Relaxed structures: YRh3Sn2

One point defect at a time was put into YRh3Sn2: Rh vacancy; Sn vacancy; Rh-on-Sn antisite. The perfect cell has 36 atoms. Its lattice was held, and the atoms relaxed.

YRh3Sn2 (P6mm), relaxed in PBEsol:
{"group": "P6mm", "cell": {"a": 5.633, "c": 4.212}, "sites": [["Rh", "3c", 0, 0.5, 0.2011], ["Sn", "2b", "1/3", "2/3", 0.697], ["Y", "1a", 0, 0, 0.9988]]}

YRh3Sn2 (P6mm), relaxed in r2SCAN+D3(BJ):
{"group": "P6mm", "cell": {"a": 5.649, "c": 4.203}, "sites": [["Rh", "3c", 0, 0.5, 0.2016], ["Sn", "2b", "1/3", "2/3", 0.6972], ["Y", "1a", 0, 0, 0.9969]]}

A neutral Rh vacancy in YRh3Sn2 (P6mm), 36-atom cell, relaxed in r2SCAN:
35
Lattice="-8.519 4.9184 0 -8.519 -4.9184 0 5.6793 0 8.4404" pbc="T T T"
Y -11.357 0 0.094
Y 0.004 0 0.11
Rh -9.937 -2.457 0.843
Rh -7.088 -2.48 0.839
Rh -4.272 -2.478 0.829
Rh -8.534 0 0.828
Rh -2.816 0 0.844
Rh -9.937 2.457 0.843
Rh -7.088 2.48 0.839
Rh -4.272 2.478 0.829
Sn -5.678 -3.327 2.89
Sn -2.851 -1.654 2.932
Sn -8.513 -1.635 2.939
Sn -8.513 1.635 2.939
Sn -2.851 1.654 2.932
Sn -5.678 3.327 2.89
Y -0.003 0 4.247
Y -11.36 0 4.303
Y -5.681 0 4.261
Rh 2.827 0 5.035
Rh -7.101 -2.47 5.058
Rh -4.27 -2.458 5.054
Rh -1.412 -2.452 5.058
Rh -8.502 0 5.09
Rh -2.846 0 5.057
Rh -7.101 2.47 5.058
Rh -4.27 2.458 5.054
Rh -1.412 2.452 5.058
Sn -5.673 -3.285 7.146
Sn -2.843 -1.649 7.146
Sn -2.843 1.649 7.146
Sn -5.673 3.285 7.146
Sn -8.517 -1.618 7.174
Sn -8.517 1.618 7.174
Y 0 0 8.416

A neutral Rh vacancy in YRh3Sn2 (P6mm), 36-atom cell, relaxed in PBEsol:
35
Lattice="-8.4501 4.8787 0 -8.4501 -4.8787 0 5.6334 0 8.4235" pbc="T T T"
Y -11.258 0 0.071
Y -0.002 0 0.09
Rh -7.028 -2.451 0.841
Rh -4.239 -2.45 0.833
Rh -9.857 -2.437 0.848
Rh -8.464 0 0.831
Rh -2.796 0 0.845
Rh -9.857 2.437 0.848
Rh -7.028 2.451 0.841
Rh -4.239 2.45 0.833
Sn -5.633 -3.304 2.887
Sn -8.444 -1.623 2.938
Sn -2.826 -1.64 2.932
Sn -8.444 1.623 2.938
Sn -2.826 1.64 2.932
Sn -5.633 3.304 2.887
Y -5.635 0 4.218
Y -0.004 0 4.22
Y -11.266 0 4.279
Rh -4.236 -2.437 5.045
Rh 2.803 0 5.031
Rh -4.236 2.437 5.045
Rh -7.044 -2.448 5.053
Rh -1.4 -2.433 5.057
Rh -8.432 0 5.079
Rh -2.823 0 5.053
Rh -7.044 2.448 5.053
Rh -1.4 2.433 5.057
Sn -5.628 -3.256 7.137
Sn -2.821 -1.638 7.137
Sn -2.821 1.638 7.137
Sn -5.628 3.256 7.137
Sn -8.447 -1.596 7.17
Sn -8.447 1.596 7.17
Y 0 0 8.36

A neutral Sn vacancy in YRh3Sn2 (P6mm), 36-atom cell, relaxed in r2SCAN:
{"group": "R3", "cell": {"a": 9.837, "c": 25.321}, "sites": [["Rh", "9b", 0.0007, 0.1602, 0.3645], ["Rh", "9b", 0.0014, 0.1688, 0.0337], ["Rh", "9b", 0.0024, 0.1689, 0.8663], ["Rh", "9b", 0.1632, 0.0013, 0.5352], ["Rh", "9b", 0.1654, 0.4979, 0.8646], ["Rh", "9b", 0.1662, 0.4969, 0.3681], ["Sn", "3a", 0, 0, 0.1153], ["Sn", "3a", 0, 0, 0.2789], ["Sn", "3a", 0, 0, 0.6185], ["Sn", "3a", 0, 0, 0.7831], ["Sn", "3a", 0, 0, 0.9491], ["Sn", "9b", 0.0003, 0.3152, 0.4489], ["Sn", "9b", 0.0014, 0.3319, 0.2826], ["Y", "9b", 0.0002, 0.6673, 0.0029], ["Y", "9b", 0.0011, 0.6728, 0.5006]]}

A neutral Sn vacancy in YRh3Sn2 (P6mm), 36-atom cell, relaxed in PBEsol:
{"group": "R3", "cell": {"a": 9.757, "c": 25.271}, "sites": [["Rh", "9b", 0.0008, 0.1687, 0.1351], ["Rh", "9b", 0.0012, 0.1629, 0.7983], ["Rh", "9b", 0.0022, 0.1695, 0.6319], ["Rh", "9b", 0.1603, 0.0006, 0.9683], ["Rh", "9b", 0.1659, 0.498, 0.9662], ["Rh", "9b", 0.1668, 0.498, 0.1336], ["Sn", "3a", 0, 0, 0.0539], ["Sn", "3a", 0, 0, 0.2178], ["Sn", "3a", 0, 0, 0.3841], ["Sn", "3a", 0, 0, 0.5502], ["Sn", "3a", 0, 0, 0.7149], ["Sn", "9b", 0.0026, 0.3345, 0.7173], ["Sn", "9b", 0.0176, 0.3507, 0.5509], ["Y", "9b", 0.0007, 0.6669, 0.9979], ["Y", "9b", 0.0057, 0.6677, 0.5001]]}

A neutral Rh-on-Sn antisite in YRh3Sn2 (P6mm), 36-atom cell, relaxed in r2SCAN:
{"group": "R3", "cell": {"a": 9.837, "c": 25.321}, "sites": [["Rh", "3a", 0, 0, 0.4508], ["Rh", "9b", 0, 0.1625, 0.5368], ["Rh", "9b", 0.0015, 0.1701, 0.1976], ["Rh", "9b", 0.0044, 0.1702, 0.034], ["Rh", "9b", 0.1599, 0.0007, 0.364], ["Rh", "9b", 0.166, 0.4952, 0.3688], ["Rh", "9b", 0.1661, 0.4977, 0.5324], ["Sn", "3a", 0, 0, 0.1155], ["Sn", "3a", 0, 0, 0.2782], ["Sn", "3a", 0, 0, 0.62], ["Sn", "3a", 0, 0, 0.7832], ["Sn", "3a", 0, 0, 0.9489], ["Sn", "9b", 0.0023, 0.3343, 0.9494], ["Sn", "9b", 0.0228, 0.3557, 0.1157], ["Y", "9b", 0.0009, 0.6725, 0.4996], ["Y", "9b", 0.001, 0.6676, 0.6683]]}

A neutral Rh-on-Sn antisite in YRh3Sn2 (P6mm), 36-atom cell, relaxed in PBEsol:
{"group": "R3", "cell": {"a": 9.757, "c": 25.271}, "sites": [["Rh", "3a", 0, 0, 0.8822], ["Rh", "9b", 0.0007, 0.1601, 0.9687], ["Rh", "9b", 0.0017, 0.1689, 0.4673], ["Rh", "9b", 0.0037, 0.1711, 0.6313], ["Rh", "9b", 0.1624, 0.0001, 0.7968], ["Rh", "9b", 0.165, 0.4968, 0.802], ["Rh", "9b", 0.1675, 0.4967, 0.9659], ["Sn", "3a", 0, 0, 0.0545], ["Sn", "3a", 0, 0, 0.2176], ["Sn", "3a", 0, 0, 0.3842], ["Sn", "3a", 0, 0, 0.55], ["Sn", "3a", 0, 0, 0.7135], ["Sn", "9b", 0.0004, 0.3126, 0.8841], ["Sn", "9b", 0.0011, 0.3323, 0.0503], ["Y", "9b", 0, 0.6658, 0.9993], ["Y", "9b", 0.0056, 0.6674, 0.5015]]}

A neutral Rh-on-Sn antisite in YRh3Sn2 (P6mm), 36-atom cell, relaxed in r2SCAN+D3(BJ):
{"group": "R3", "cell": {"a": 9.785, "c": 25.216}, "sites": [["Rh", "3a", 0, 0, 0.8822], ["Rh", "9b", 0.0007, 0.16, 0.969], ["Rh", "9b", 0.0016, 0.1689, 0.4673], ["Rh", "9b", 0.0041, 0.1714, 0.631], ["Rh", "9b", 0.1626, 0.0001, 0.7964], ["Rh", "9b", 0.1648, 0.4967, 0.8021], ["Rh", "9b", 0.1676, 0.4965, 0.9657], ["Sn", "3a", 0, 0, 0.0548], ["Sn", "3a", 0, 0, 0.2175], ["Sn", "3a", 0, 0, 0.3842], ["Sn", "3a", 0, 0, 0.55], ["Sn", "3a", 0, 0, 0.7132], ["Sn", "9b", 0.0004, 0.3117, 0.884], ["Sn", "9b", 0.0009, 0.3357, 0.717], ["Y", "9b", 0.001, 0.6677, 0.3331], ["Y", "9b", 0.0056, 0.6675, 0.5016]]}
